Relaxed point defects in PtSe4 (P21/c)

Each is one defect in a periodic cell, named by the atoms that it adds and removes. Nearby atoms may have rearranged, and its site needn't be the most stable one. Unless it was free, the lattice is the bulk crystal's, which may come from another functional.

One Se vacancy (Pt12Se47), relaxed in r2SCAN+D4:
59
Lattice="0 -9.9598 0 6.3666 14.9397 6.9726 5.4399 29.8793 27.6783" pbc="T T T"
Pt 0.014 -4.982 0.02
Se 1.209 -3.991 2.003
Se 1.091 0.582 2.202
Se 1.77 4.067 3.285
Se 1.11 -3.376 5.353
Se 1.104 1.532 5.397
Se 1.664 -1.55 6.701
Se 1.658 3.379 6.741
Pt 6.341 14.911 6.998
Se 4.453 6.558 7.094
Se 4.45 11.544 7.082
Se 5 8.386 8.459
Se 4.954 13.392 8.457
Pt 6.175 12.476 10.403
Pt 6.23 17.377 10.403
Se 4.252 5.902 10.597
Se 4.286 10.809 10.567
Se 4.878 8.995 11.898
Se 4.849 13.999 11.898
Pt 6.097 14.954 13.87
Pt 6.122 19.935 13.852
Se 4.203 11.565 13.994
Se 4.183 16.556 14.008
Se 4.722 13.409 15.359
Se 4.724 18.4 15.361
Se 7.345 15.91 15.84
Se 7.35 20.885 15.829
Se 7.858 19.047 17.208
Se 7.871 24.027 17.209
Pt 5.946 17.436 17.332
Pt 5.952 22.415 17.329
Se 4.034 10.844 17.45
Se 4.033 15.826 17.449
Se 4.559 13.986 18.818
Se 4.552 18.965 18.822
Se 7.179 16.477 19.305
Se 7.179 21.457 19.304
Se 7.699 18.315 20.675
Se 7.704 23.297 20.673
Pt 5.788 19.919 20.794
Pt 5.788 24.899 20.794
Se 4.394 18.377 22.277
Se 4.398 23.362 22.281
Se 7.02 20.867 22.774
Se 7.024 25.845 22.773
Se 7.534 28.982 24.135
Se 7.541 24.009 24.161
Pt 5.618 27.377 24.25
Pt 5.63 22.403 24.259
Se 6.858 26.443 26.238
Se 6.835 21.456 26.262
Se 7.364 23.275 27.626
Se 7.371 28.311 27.588
Se 10.239 31.478 27.881
Se 10.242 36.462 27.881
Se 10.065 30.738 31.319
Se 10.087 35.732 31.294
Se 10.576 33.893 32.681
Se 10.595 38.87 32.702
